Relaxed structures: Fd-3m SrPd2(100) on P63/mmc YCuO2(10-10)

4 cells of SrPd2(100) on 3 of YCuO2(10-10), with [01-1] along [1-210]; the film is strained by +2.4% and −4.7% in the plane and +1.7% along its normal. The learned potential PET-MAD placed the film on the substrate, for up to three pairs of terminations. DFT then relaxed up to 6 Å on each side of the interface, with the rest of the substrate held and the rest of the film rigid, and the same atoms of each slab alone.

The interface (36 Cu, 72 O, 48 Pd, 24 Sr and 36 Y atoms), relaxed in r2SCAN+rVV10:
216
Lattice="10.5565 0 0 0 11.3472 0 0 0 43.2" pbc="T T F"
O 0.004 1.032 6.764
O 3.523 1.032 6.764
O 7.041 1.032 6.764
Cu 0.005 2.835 6.798
Cu 3.523 2.835 6.798
Cu 7.042 2.835 6.798
O 3.514 4.636 6.768
O 7.033 4.636 6.768
O 10.552 4.636 6.768
Y 1.762 0.182 7.692
Y 5.281 0.182 7.692
Y 8.8 0.182 7.692
Y 1.755 5.492 7.692
Y 5.274 5.492 7.692
Y 8.793 5.492 7.692
O 3.517 6.703 8.664
O 7.036 6.703 8.664
O 10.555 6.703 8.664
O 0.005 10.316 8.665
O 3.523 10.316 8.665
O 7.042 10.316 8.665
Cu 0.002 8.51 8.756
Cu 3.521 8.51 8.756
Cu 7.04 8.51 8.756
O 1.761 1.027 9.726
O 5.28 1.027 9.726
O 8.799 1.027 9.726
Cu 1.76 2.837 9.716
Cu 5.279 2.837 9.716
Cu 8.797 2.837 9.716
O 1.759 4.646 9.727
O 5.278 4.646 9.727
O 8.796 4.646 9.727
Y -0.001 5.713 10.712
Y 3.518 5.713 10.712
Y 7.037 5.713 10.712
Y 0.001 11.309 10.711
Y 3.52 11.309 10.711
Y 7.038 11.309 10.711
O 1.759 6.698 11.731
O 5.278 6.698 11.731
O 8.797 6.698 11.731
Cu 1.759 8.51 11.731
Cu 5.278 8.51 11.731
Cu 8.797 8.51 11.731
O 1.759 10.323 11.731
O 5.278 10.323 11.731
O 8.797 10.323 11.731
O 0 1.024 12.747
O 3.519 1.024 12.747
O 7.038 1.024 12.747
Cu 0 2.837 12.747
Cu 3.519 2.837 12.747
Cu 7.038 2.837 12.747
O 0 4.649 12.747
O 3.519 4.649 12.747
O 7.038 4.649 12.747
Y 1.759 0 13.763
Y 5.278 0 13.763
Y 8.797 0 13.763
Y 1.759 5.674 13.763
Y 5.278 5.674 13.763
Y 8.797 5.674 13.763
O 0 6.698 14.778
O 3.519 6.698 14.778
O 7.038 6.698 14.778
Cu 0 8.51 14.778
Cu 3.519 8.51 14.778
Cu 7.038 8.51 14.778
O 0 10.323 14.778
O 3.519 10.323 14.778
O 7.038 10.323 14.778
O 1.759 1.024 15.794
O 5.278 1.024 15.794
O 8.797 1.024 15.794
Cu 1.759 2.837 15.794
Cu 5.278 2.837 15.794
Cu 8.797 2.837 15.794
O 1.759 4.649 15.794
O 5.278 4.649 15.794
O 8.797 4.649 15.794
Y 0 0 16.81
Y 3.519 0 16.81
Y 7.038 0 16.81
Y 0 5.674 16.81
Y 3.519 5.674 16.81
Y 7.038 5.674 16.81
O 1.759 6.698 17.826
O 5.278 6.698 17.826
O 8.797 6.698 17.826
Cu 1.759 8.51 17.826
Cu 5.278 8.51 17.826
Cu 8.797 8.51 17.826
O 1.759 10.323 17.826
O 5.278 10.323 17.826
O 8.797 10.323 17.826
Cu 0.003 2.812 18.844
Cu 3.511 2.801 18.846
Cu 7.048 2.8 18.845
O 0.009 4.625 18.828
O 3.512 4.612 18.814
O 7.064 4.611 18.813
O 3.527 0.996 18.869
O 7.019 0.996 18.87
O 10.552 1.006 18.861
Y 5.293 5.592 19.816
Y 1.767 5.667 19.817
Y 8.809 5.652 19.825
Y 1.765 11.304 19.882
Y 5.272 11.315 19.927
Y 8.777 11.311 19.889
O 3.576 6.662 20.827
O 0.002 6.753 20.763
O 7.021 6.666 20.861
Cu 10.54 8.576 20.912
Cu 3.559 8.483 20.961
Cu 7.026 8.487 20.986
O 3.508 10.293 20.958
O 7.033 10.298 20.969
O 10.549 10.392 20.961
O 1.847 1.058 21.841
O 8.685 1.069 21.846
Cu 1.812 2.844 21.822
Cu 8.747 2.856 21.842
O 1.744 4.63 21.843
O 5.312 4.592 21.846
O 5.263 0.99 21.95
Cu 5.285 2.789 21.93
O 8.843 4.645 21.869
Y 3.503 5.676 22.785
Y 7.083 5.68 22.817
Y 0.044 5.849 22.776
Y 10.548 0.298 22.899
Y 3.477 11.32 23.014
Y 7.038 11.328 23.031
O 1.835 6.918 23.263
O 8.804 6.905 23.362
Cu 8.805 8.687 23.491
Cu 1.798 8.664 23.626
Cu 5.216 8.296 23.661
O 5.25 10.116 23.733
O 8.939 10.44 23.848
O 5.278 6.449 23.888
O 1.581 10.433 23.889
Pd 9.06 1.539 25.514
Pd 1.169 1.561 25.529
Pd 3.802 1.595 25.538
Pd 6.421 1.588 25.525
Pd 8.925 6.888 25.523
Pd 1.096 7.008 25.636
Pd 3.701 7.202 25.641
Pd 6.376 7.154 25.733
Sr 10.456 9.958 25.85
Sr 5.103 4.378 26.211
Sr 5.115 10.056 26.167
Sr 10.38 4.237 26.317
Pd 7.748 0.028 27.42
Pd 2.489 0.055 27.45
Pd 2.476 2.927 27.513
Pd 7.754 2.926 27.486
Pd 2.44 8.595 27.527
Pd 7.781 8.559 27.494
Pd 2.459 5.704 27.569
Pd 7.761 5.706 27.591
Sr 10.389 1.362 28.303
Sr 5.12 1.475 28.361
Sr 5.079 7.196 28.419
Sr 10.38 7.2 28.356
Pd 1.144 10.007 29.439
Pd 3.798 10.012 29.444
Pd 6.428 9.999 29.422
Pd 9.078 9.997 29.421
Pd 1.145 4.28 29.471
Pd 3.809 4.296 29.456
Pd 6.42 4.281 29.453
Pd 9.083 4.269 29.465
Sr 2.464 1.467 30.399
Sr 7.765 1.459 30.393
Sr 2.453 7.146 30.415
Sr 7.758 7.148 30.407
Pd 5.112 0.05 31.423
Pd 10.39 0.05 31.423
Pd 5.113 2.887 31.425
Pd 10.391 2.887 31.425
Pd 5.112 5.724 31.423
Pd 10.39 5.724 31.423
Pd 5.113 8.56 31.425
Pd 10.391 8.56 31.425
Sr 2.47 4.306 32.344
Sr 7.748 4.306 32.344
Sr 2.47 9.98 32.344
Sr 7.748 9.98 32.344
Pd 1.149 1.467 33.426
Pd 3.797 1.469 33.426
Pd 6.427 1.467 33.426
Pd 9.075 1.469 33.426
Pd 1.149 7.141 33.426
Pd 3.797 7.143 33.426
Pd 6.427 7.141 33.426
Pd 9.075 7.143 33.426
Sr 5.109 4.301 34.344
Sr 10.387 4.301 34.344
Sr 5.109 9.975 34.344
Sr 10.387 9.975 34.344
Pd 2.474 -0.001 35.339
Pd 7.752 -0.001 35.339
Pd 2.473 2.939 35.343
Pd 7.751 2.939 35.343
Pd 2.474 5.673 35.339
Pd 7.752 5.673 35.339
Pd 2.473 8.612 35.343
Pd 7.751 8.612 35.343
Sr 5.116 1.466 36.448
Sr 10.394 1.466 36.448
Sr 5.116 7.14 36.448
Sr 10.394 7.14 36.448

The strained slab of Fd-3m SrPd2(100) alone (48 Pd and 24 Sr atoms), relaxed in r2SCAN+rVV10:
72
Lattice="10.5565 0 0 0 11.3472 0 0 0 24" pbc="T T F"
Pd 1.164 1.399 6.61
Pd 3.796 1.398 6.61
Pd 6.442 1.399 6.61
Pd 9.074 1.399 6.611
Pd 1.164 7.072 6.61
Pd 3.795 7.073 6.61
Pd 6.442 7.072 6.61
Pd 9.073 7.074 6.61
Sr 5.122 9.91 6.95
Sr 10.397 9.911 6.948
Sr 5.115 4.237 6.953
Sr 10.393 4.237 6.96
Pd 2.48 2.857 8.464
Pd 7.758 2.858 8.465
Pd 2.48 5.615 8.465
Pd 7.758 5.615 8.465
Pd 2.48 8.532 8.464
Pd 7.758 8.532 8.464
Pd 2.48 11.288 8.465
Pd 7.758 11.288 8.465
Sr 5.118 1.4 9.31
Sr 10.397 1.396 9.31
Sr 5.118 7.075 9.309
Sr 10.396 7.078 9.31
Pd 1.144 4.236 10.387
Pd 3.815 4.236 10.387
Pd 6.423 4.236 10.387
Pd 9.093 4.236 10.387
Pd 1.144 9.91 10.387
Pd 3.815 9.91 10.388
Pd 6.423 9.91 10.387
Pd 9.093 9.909 10.388
Sr 2.479 1.401 11.351
Sr 7.758 1.401 11.351
Sr 2.479 7.073 11.351
Sr 7.757 7.073 11.351
Pd 5.119 2.818 12.369
Pd 10.398 2.818 12.369
Pd 5.119 5.655 12.367
Pd 10.397 5.655 12.367
Pd 5.119 8.491 12.369
Pd 10.398 8.491 12.369
Pd 5.119 11.329 12.367
Pd 10.397 11.329 12.367
Sr 2.477 4.237 13.288
Sr 7.755 4.237 13.288
Sr 2.477 9.911 13.288
Sr 7.755 9.911 13.288
Pd 1.155 1.398 14.37
Pd 3.803 1.4 14.37
Pd 6.434 1.398 14.37
Pd 9.082 1.4 14.37
Pd 1.155 7.072 14.37
Pd 3.803 7.074 14.37
Pd 6.434 7.072 14.37
Pd 9.082 7.074 14.37
Sr 5.115 4.232 15.288
Sr 10.394 4.232 15.288
Sr 5.115 9.906 15.288
Sr 10.394 9.906 15.288
Pd 2.48 2.87 16.286
Pd 7.758 2.87 16.286
Pd 2.481 5.604 16.283
Pd 7.759 5.604 16.283
Pd 2.48 8.543 16.286
Pd 7.758 8.543 16.286
Pd 2.481 11.278 16.283
Pd 7.759 11.278 16.283
Sr 5.122 1.397 17.392
Sr 10.401 1.397 17.392
Sr 5.122 7.071 17.392
Sr 10.401 7.071 17.392

The interface (36 Cu, 72 O, 48 Pd, 24 Sr and 36 Y atoms), relaxed in r2SCAN+rVV10:
216
Lattice="10.5565 0 0 0 11.3472 0 0 0 43.2" pbc="T T F"
O 0.004 1.032 7.239
O 3.523 1.032 7.239
O 7.041 1.032 7.239
O 3.514 4.636 7.243
O 7.033 4.636 7.243
O 10.552 4.636 7.243
Cu 0.005 2.835 7.272
Cu 3.523 2.835 7.272
Cu 7.042 2.835 7.272
Y 1.762 0.182 8.166
Y 5.281 0.182 8.166
Y 8.8 0.182 8.166
Y 1.755 5.492 8.167
Y 5.274 5.492 8.167
Y 8.793 5.492 8.167
O 3.517 6.703 9.139
O 7.036 6.703 9.139
O 10.555 6.703 9.139
O 0.005 10.316 9.139
O 3.523 10.316 9.139
O 7.042 10.316 9.139
Cu 0.002 8.51 9.231
Cu 3.521 8.51 9.231
Cu 7.04 8.51 9.231
O 1.761 1.027 10.2
O 5.28 1.027 10.2
O 8.799 1.027 10.2
Cu 1.76 2.837 10.191
Cu 5.279 2.837 10.191
Cu 8.797 2.837 10.191
O 1.759 4.646 10.202
O 5.278 4.646 10.202
O 8.796 4.646 10.202
Y -0.001 5.713 11.187
Y 3.518 5.713 11.187
Y 7.037 5.713 11.187
Y 0.001 11.309 11.186
Y 3.52 11.309 11.186
Y 7.038 11.309 11.186
O 1.759 6.698 12.206
O 5.278 6.698 12.206
O 8.797 6.698 12.206
Cu 1.759 8.51 12.206
Cu 5.278 8.51 12.206
Cu 8.797 8.51 12.206
O 1.759 10.323 12.206
O 5.278 10.323 12.206
O 8.797 10.323 12.206
O 0 1.024 13.222
O 3.519 1.024 13.222
O 7.038 1.024 13.222
Cu 0 2.837 13.222
Cu 3.519 2.837 13.222
Cu 7.038 2.837 13.222
O 0 4.649 13.222
O 3.519 4.649 13.222
O 7.038 4.649 13.222
Y 1.759 0 14.237
Y 5.278 0 14.237
Y 8.797 0 14.237
Y 1.759 5.674 14.237
Y 5.278 5.674 14.237
Y 8.797 5.674 14.237
O 0 6.698 15.253
O 3.519 6.698 15.253
O 7.038 6.698 15.253
Cu 0 8.51 15.253
Cu 3.519 8.51 15.253
Cu 7.038 8.51 15.253
O 0 10.323 15.253
O 3.519 10.323 15.253
O 7.038 10.323 15.253
O 1.759 1.024 16.269
O 5.278 1.024 16.269
O 8.797 1.024 16.269
Cu 1.759 2.837 16.269
Cu 5.278 2.837 16.269
Cu 8.797 2.837 16.269
O 1.759 4.649 16.269
O 5.278 4.649 16.269
O 8.797 4.649 16.269
Y 0 0 17.285
Y 3.519 0 17.285
Y 7.038 0 17.285
Y 0 5.674 17.285
Y 3.519 5.674 17.285
Y 7.038 5.674 17.285
O 1.759 6.698 18.301
O 5.278 6.698 18.301
O 8.797 6.698 18.301
Cu 1.759 8.51 18.301
Cu 5.278 8.51 18.301
Cu 8.797 8.51 18.301
O 1.759 10.323 18.301
O 5.278 10.323 18.301
O 8.797 10.323 18.301
O 3.535 1.039 19.294
O 7.045 1.037 19.302
O 10.555 1.044 19.294
Cu 3.538 2.834 19.285
Cu 7.053 2.834 19.299
Cu 10.543 2.834 19.3
O 3.536 4.629 19.29
O 7.045 4.632 19.299
O 10.555 4.623 19.289
Y 5.29 0.002 20.307
Y 1.762 0.073 20.33
Y 1.762 5.594 20.326
Y 8.81 5.619 20.348
Y 5.29 5.669 20.303
Y 8.81 0.048 20.35
Cu 0.065 8.507 20.992
O 0.027 6.701 21.214
Cu 3.43 8.512 21.235
Cu 7.144 8.511 21.204
O 0.027 10.312 21.225
O 3.498 6.694 21.254
O 7.064 6.694 21.258
O 3.499 10.33 21.269
O 7.064 10.327 21.272
O 5.278 1.037 22.318
Cu 1.741 2.842 22.332
Cu 5.261 2.842 22.347
Cu 8.853 2.842 22.253
O 5.278 4.647 22.32
O 1.759 1.045 22.407
O 8.832 1.056 22.423
O 1.76 4.639 22.416
O 8.831 4.627 22.436
Cu 5.327 8.531 22.759
Cu 1.406 8.534 22.939
Cu 9.203 8.535 22.853
Y 3.563 5.754 23.346
Y 6.991 5.724 23.387
Y 3.563 11.293 23.357
Y 6.993 11.324 23.396
Y 0.037 5.834 23.513
Y 0.037 11.224 23.525
O 8.738 6.987 23.859
O 8.742 10.068 23.885
O 1.87 7.007 23.976
O 5.279 7.048 23.977
O 1.866 10.047 24.003
O 5.281 10.001 23.998
Sr 3.403 8.518 25.221
Sr 8.489 2.865 25.329
Sr 7.536 8.518 25.252
Sr 2.776 2.862 25.398
Pd 1.657 0.225 26.32
Pd 4.333 0.195 26.341
Pd 1.657 5.509 26.319
Pd 4.333 5.535 26.341
Pd 6.939 0.226 26.383
Pd 9.591 0.219 26.378
Pd 6.939 5.502 26.382
Pd 9.592 5.52 26.377
Sr 0.294 8.547 26.984
Sr 5.635 2.866 27.397
Sr 0.342 2.868 27.663
Sr 5.562 8.549 27.732
Pd 2.956 7.118 28.207
Pd 8.252 7.127 28.226
Pd 2.955 9.964 28.208
Pd 8.253 9.957 28.227
Pd 3 1.45 28.373
Pd 8.255 1.456 28.418
Pd 3 4.285 28.373
Pd 8.256 4.279 28.417
Sr 0.352 5.796 29.305
Sr 0.352 11.288 29.308
Sr 5.616 0.102 29.386
Sr 5.616 5.636 29.382
Pd 1.647 8.541 30.218
Pd 9.581 8.541 30.228
Pd 4.312 2.868 30.334
Pd 4.269 8.541 30.326
Pd 6.954 8.542 30.315
Pd 1.676 2.869 30.363
Pd 6.941 2.869 30.355
Pd 9.579 2.868 30.379
Sr 2.984 0.032 31.373
Sr 8.262 0.032 31.373
Sr 2.984 5.705 31.373
Sr 8.262 5.705 31.373
Pd 0.346 1.467 32.304
Pd 5.624 1.467 32.304
Pd 0.344 4.267 32.306
Pd 5.622 4.267 32.306
Pd 0.346 7.141 32.304
Pd 5.624 7.141 32.304
Pd 0.344 9.94 32.306
Pd 5.622 9.94 32.306
Sr 2.982 2.869 33.354
Sr 8.26 2.869 33.354
Sr 2.982 8.542 33.354
Sr 8.26 8.542 33.354
Pd 1.655 0.033 34.202
Pd 4.317 0.034 34.204
Pd 6.934 0.033 34.202
Pd 9.596 0.034 34.204
Pd 1.655 5.706 34.202
Pd 4.317 5.708 34.204
Pd 6.934 5.706 34.202
Pd 9.596 5.708 34.204
Sr 0.34 2.875 35.812
Sr 5.619 2.875 35.812
Sr 0.34 8.548 35.812
Sr 5.619 8.548 35.812
Pd 2.982 1.457 36.073
Pd 8.261 1.457 36.073
Pd 2.982 4.286 36.071
Pd 8.26 4.286 36.071
Pd 2.982 7.131 36.073
Pd 8.261 7.131 36.073
Pd 2.982 9.959 36.071
Pd 8.26 9.959 36.071

The strained slab of Fd-3m SrPd2(100) alone (48 Pd and 24 Sr atoms), relaxed in r2SCAN+rVV10:
72
Lattice="10.5565 0 0 0 11.3472 0 0 0 24" pbc="T T F"
Sr 3.054 2.69 6.588
Sr 8.331 3.1 6.576
Sr 3.052 8.347 6.583
Sr 8.327 8.782 6.576
Pd 6.99 0.088 7.739
Pd 9.667 0.09 7.739
Pd 1.712 5.64 7.736
Pd 4.388 5.641 7.736
Pd 6.99 5.76 7.739
Pd 9.666 5.76 7.738
Pd 1.712 11.313 7.736
Pd 4.388 11.315 7.735
Sr 0.409 2.86 8.839
Sr 5.695 2.86 8.841
Sr 0.41 8.535 8.838
Sr 5.692 8.535 8.84
Pd 3.05 1.426 9.645
Pd 8.33 4.302 9.65
Pd 3.05 7.1 9.646
Pd 8.33 9.976 9.649
Pd 8.329 1.486 9.662
Pd 3.051 4.24 9.658
Pd 8.329 7.16 9.659
Pd 3.051 9.914 9.658
Sr 0.413 0.025 10.69
Sr 5.689 0.024 10.69
Sr 0.412 5.699 10.69
Sr 5.689 5.698 10.691
Pd 4.368 2.85 11.665
Pd 1.734 2.851 11.665
Pd 7.012 2.875 11.667
Pd 9.646 2.875 11.666
Pd 1.734 8.525 11.664
Pd 4.368 8.524 11.665
Pd 7.012 8.549 11.666
Pd 9.646 8.548 11.666
Sr 3.051 0.026 12.716
Sr 8.329 0.026 12.716
Sr 3.051 5.7 12.716
Sr 8.329 5.7 12.716
Pd 0.413 1.462 13.648
Pd 5.691 1.462 13.648
Pd 0.411 4.261 13.65
Pd 5.689 4.261 13.65
Pd 0.413 7.135 13.648
Pd 5.691 7.135 13.648
Pd 0.411 9.935 13.65
Pd 5.689 9.935 13.65
Sr 3.049 2.863 14.698
Sr 8.327 2.863 14.698
Sr 3.049 8.537 14.698
Sr 8.327 8.537 14.698
Pd 1.722 0.027 15.545
Pd 4.385 0.029 15.548
Pd 7.001 0.027 15.545
Pd 9.663 0.029 15.548
Pd 1.722 5.701 15.545
Pd 4.385 5.702 15.548
Pd 7.001 5.701 15.545
Pd 9.663 5.702 15.548
Sr 0.407 2.87 17.156
Sr 5.686 2.87 17.156
Sr 0.407 8.543 17.156
Sr 5.686 8.543 17.156
Pd 3.049 1.452 17.416
Pd 8.328 1.452 17.416
Pd 3.049 4.281 17.414
Pd 8.327 4.281 17.414
Pd 3.049 7.125 17.416
Pd 8.328 7.125 17.416
Pd 3.049 9.954 17.414
Pd 8.327 9.954 17.414

The interface (36 Cu, 72 O, 48 Pd, 24 Sr and 36 Y atoms), relaxed in r2SCAN+rVV10:
216
Lattice="10.5565 0 0 0 11.3472 0 0 0 44.8" pbc="T T F"
O 0.004 1.032 7.207
O 3.523 1.032 7.207
O 7.041 1.032 7.207
Cu 0.005 2.835 7.241
Cu 3.523 2.835 7.241
Cu 7.042 2.835 7.241
O 3.514 4.636 7.211
O 7.033 4.636 7.211
O 10.552 4.636 7.211
Y 1.762 0.182 8.135
Y 5.281 0.182 8.135
Y 8.8 0.182 8.135
Y 1.755 5.492 8.135
Y 5.274 5.492 8.135
Y 8.793 5.492 8.135
O 3.517 6.703 9.107
O 7.036 6.703 9.107
O 10.555 6.703 9.107
O 0.005 10.316 9.108
O 3.523 10.316 9.108
O 7.042 10.316 9.108
Cu 0.002 8.51 9.199
Cu 3.521 8.51 9.199
Cu 7.04 8.51 9.199
O 1.761 1.027 10.169
O 5.28 1.027 10.169
O 8.799 1.027 10.169
Cu 1.76 2.837 10.159
Cu 5.279 2.837 10.159
Cu 8.797 2.837 10.159
O 1.759 4.646 10.17
O 5.278 4.646 10.17
O 8.796 4.646 10.17
Y -0.001 5.713 11.155
Y 3.518 5.713 11.155
Y 7.037 5.713 11.155
Y 0.001 11.309 11.154
Y 3.52 11.309 11.154
Y 7.038 11.309 11.154
O 1.759 6.698 12.174
O 5.278 6.698 12.174
O 8.797 6.698 12.174
Cu 1.759 8.51 12.174
Cu 5.278 8.51 12.174
Cu 8.797 8.51 12.174
O 1.759 10.323 12.174
O 5.278 10.323 12.174
O 8.797 10.323 12.174
O 0 1.024 13.19
O 3.519 1.024 13.19
O 7.038 1.024 13.19
Cu 0 2.837 13.19
Cu 3.519 2.837 13.19
Cu 7.038 2.837 13.19
O 0 4.649 13.19
O 3.519 4.649 13.19
O 7.038 4.649 13.19
Y 1.759 0 14.206
Y 5.278 0 14.206
Y 8.797 0 14.206
Y 1.759 5.674 14.206
Y 5.278 5.674 14.206
Y 8.797 5.674 14.206
O 0 6.698 15.221
O 3.519 6.698 15.221
O 7.038 6.698 15.221
Cu 0 8.51 15.221
Cu 3.519 8.51 15.221
Cu 7.038 8.51 15.221
O 0 10.323 15.221
O 3.519 10.323 15.221
O 7.038 10.323 15.221
O 1.759 1.024 16.237
O 5.278 1.024 16.237
O 8.797 1.024 16.237
Cu 1.759 2.837 16.237
Cu 5.278 2.837 16.237
Cu 8.797 2.837 16.237
O 1.759 4.649 16.237
O 5.278 4.649 16.237
O 8.797 4.649 16.237
Y 0 0 17.253
Y 3.519 0 17.253
Y 7.038 0 17.253
Y 0 5.674 17.253
Y 3.519 5.674 17.253
Y 7.038 5.674 17.253
O 1.759 6.698 18.269
O 5.278 6.698 18.269
O 8.797 6.698 18.269
Cu 1.759 8.51 18.269
Cu 5.278 8.51 18.269
Cu 8.797 8.51 18.269
O 1.759 10.323 18.269
O 5.278 10.323 18.269
O 8.797 10.323 18.269
O 0.028 1.014 19.297
O 3.544 1.006 19.309
O 7.025 1.009 19.3
Cu 0.008 2.818 19.287
Cu 3.519 2.811 19.299
Cu 7.03 2.813 19.293
O 3.502 4.62 19.263
O 7.026 4.621 19.266
O 10.545 4.628 19.273
Y 1.758 5.636 20.275
Y 5.254 5.6 20.293
Y 8.774 5.655 20.252
Y 1.809 11.32 20.322
Y 8.798 11.344 20.283
Y 5.281 11.342 20.373
O 0.001 6.73 21.22
O 6.988 6.694 21.246
Cu 7.035 8.506 21.3
O 0.007 10.373 21.349
O 3.509 6.659 21.369
Cu 3.511 8.472 21.385
Cu 0.015 8.551 21.36
O 3.542 10.275 21.378
O 7.069 10.31 21.362
Cu 8.74 2.845 22.232
O 1.902 1.038 22.327
O 8.756 1.05 22.264
Cu 1.838 2.838 22.274
O 1.728 4.639 22.3
O 5.25 4.601 22.33
O 8.758 4.641 22.296
O 5.297 0.97 22.448
Cu 5.266 2.783 22.35
Y 0.042 0.172 23.237
Y 10.48 5.791 23.185
Y 7.043 5.798 23.255
Y 3.481 5.703 23.357
Y 7.099 11.268 23.39
Y 3.523 11.164 23.529
O 8.776 7.026 23.742
O 1.572 10.173 24.127
Cu 1.608 8.341 24.175
Cu 8.924 8.792 24.16
O 5.399 10.167 24.339
O 1.615 6.49 24.393
O 5.3 6.466 24.405
Cu 5.264 8.325 24.5
O 9.02 10.593 24.482
Pd 8.453 0.883 26.038
Pd 8.547 6.898 25.962
Pd 3.204 7.351 25.989
Pd 3.043 1.174 26.054
Sr 0.516 10.356 26.382
Sr 0.733 5.607 26.66
Sr 5.744 5.583 26.665
Sr 5.676 10.83 26.677
Pd 7.123 2.383 27.823
Pd 9.766 2.446 27.872
Pd 4.494 2.538 27.869
Pd 1.834 2.64 27.926
Pd 7.175 8.097 27.96
Pd 9.788 8.084 28.025
Pd 4.544 8.206 28.016
Pd 1.887 8.182 28.09
Sr 8.481 5.23 28.809
Sr 8.49 10.97 28.846
Sr 3.074 11.057 28.86
Sr 3.206 5.345 28.99
Pd 5.797 1.06 29.835
Pd 5.831 3.916 29.819
Pd 0.529 1.096 29.864
Pd 0.52 3.941 29.867
Pd 0.551 6.729 29.942
Pd 5.839 6.731 29.906
Pd 0.524 9.608 29.914
Pd 5.842 9.619 29.885
Sr 3.182 2.498 30.828
Sr 8.443 2.47 30.79
Sr 8.453 8.135 30.844
Sr 3.2 8.213 30.879
Pd 1.86 5.328 31.861
Pd 4.5 5.329 31.86
Pd 7.138 5.328 31.861
Pd 9.778 5.329 31.86
Pd 1.86 11.002 31.861
Pd 4.5 11.003 31.86
Pd 7.138 11.002 31.861
Pd 9.778 11.003 31.86
Sr 0.54 2.483 32.889
Sr 5.818 2.483 32.889
Sr 0.54 8.157 32.889
Sr 5.818 8.157 32.889
Pd 3.182 1.073 33.822
Pd 8.46 1.073 33.822
Pd 3.182 6.746 33.822
Pd 8.46 6.746 33.822
Pd 3.182 3.939 33.853
Pd 8.46 3.939 33.853
Pd 3.182 9.613 33.853
Pd 8.46 9.613 33.853
Sr 0.541 5.307 34.825
Sr 5.819 5.307 34.825
Sr 0.541 10.98 34.825
Sr 5.819 10.98 34.825
Pd 1.858 2.508 35.741
Pd 4.501 2.512 35.747
Pd 7.136 2.508 35.741
Pd 9.779 2.512 35.747
Pd 1.858 8.182 35.741
Pd 4.501 8.185 35.747
Pd 7.136 8.182 35.741
Pd 9.779 8.185 35.747
Sr 3.179 5.202 37.193
Sr 8.457 5.202 37.193
Sr 3.179 10.876 37.193
Sr 8.457 10.876 37.193
Pd 0.542 1.043 37.508
Pd 5.82 1.043 37.508
Pd 0.542 6.717 37.508
Pd 5.82 6.717 37.508

The strained slab of Fd-3m SrPd2(100) alone (48 Pd and 24 Sr atoms), relaxed in r2SCAN+rVV10:
72
Lattice="10.5565 0 0 0 11.3472 0 0 0 25.6" pbc="T T F"
Pd 3.183 0.945 7.143
Pd 8.456 0.945 7.144
Pd 3.18 6.614 7.147
Pd 8.457 6.615 7.147
Sr 0.54 5.092 7.478
Sr 5.819 5.088 7.478
Sr 0.54 10.777 7.479
Sr 5.819 10.764 7.475
Pd 1.855 2.428 8.896
Pd 4.503 2.429 8.898
Pd 7.133 2.429 8.897
Pd 9.781 2.429 8.897
Pd 1.854 8.104 8.896
Pd 4.503 8.102 8.898
Pd 7.132 8.103 8.897
Pd 9.781 8.104 8.897
Sr 3.18 5.237 9.834
Sr 8.457 5.237 9.835
Sr 3.18 10.91 9.832
Sr 8.457 10.91 9.833
Pd 0.54 1.002 10.828
Pd 5.819 1.002 10.829
Pd 0.54 3.872 10.798
Pd 5.818 3.873 10.799
Pd 0.54 6.676 10.828
Pd 5.819 6.676 10.829
Pd 0.54 9.547 10.798
Pd 5.818 9.546 10.799
Sr 3.179 2.421 11.773
Sr 8.458 2.421 11.773
Sr 3.179 8.095 11.772
Sr 8.458 8.095 11.773
Pd 1.86 5.253 12.799
Pd 4.5 5.253 12.798
Pd 7.138 5.253 12.799
Pd 9.778 5.253 12.798
Pd 1.86 10.926 12.799
Pd 4.5 10.927 12.798
Pd 7.138 10.926 12.799
Pd 9.778 10.927 12.798
Sr 0.54 2.407 13.827
Sr 5.818 2.407 13.827
Sr 0.54 8.081 13.827
Sr 5.818 8.081 13.827
Pd 3.182 0.997 14.76
Pd 8.46 0.997 14.76
Pd 3.182 3.864 14.791
Pd 8.46 3.864 14.791
Pd 3.182 6.671 14.76
Pd 8.46 6.671 14.76
Pd 3.182 9.537 14.791
Pd 8.46 9.537 14.791
Sr 0.541 5.231 15.763
Sr 5.819 5.231 15.763
Sr 0.541 10.905 15.763
Sr 5.819 10.905 15.763
Pd 1.858 2.432 16.679
Pd 4.5 2.436 16.685
Pd 7.136 2.432 16.679
Pd 9.779 2.436 16.685
Pd 1.858 8.106 16.679
Pd 4.5 8.109 16.685
Pd 7.136 8.106 16.679
Pd 9.779 8.109 16.685
Sr 3.179 5.126 18.131
Sr 8.457 5.126 18.131
Sr 3.179 10.8 18.131
Sr 8.457 10.8 18.131
Pd 0.542 0.967 18.447
Pd 5.82 0.967 18.447
Pd 0.542 6.641 18.447
Pd 5.82 6.641 18.447
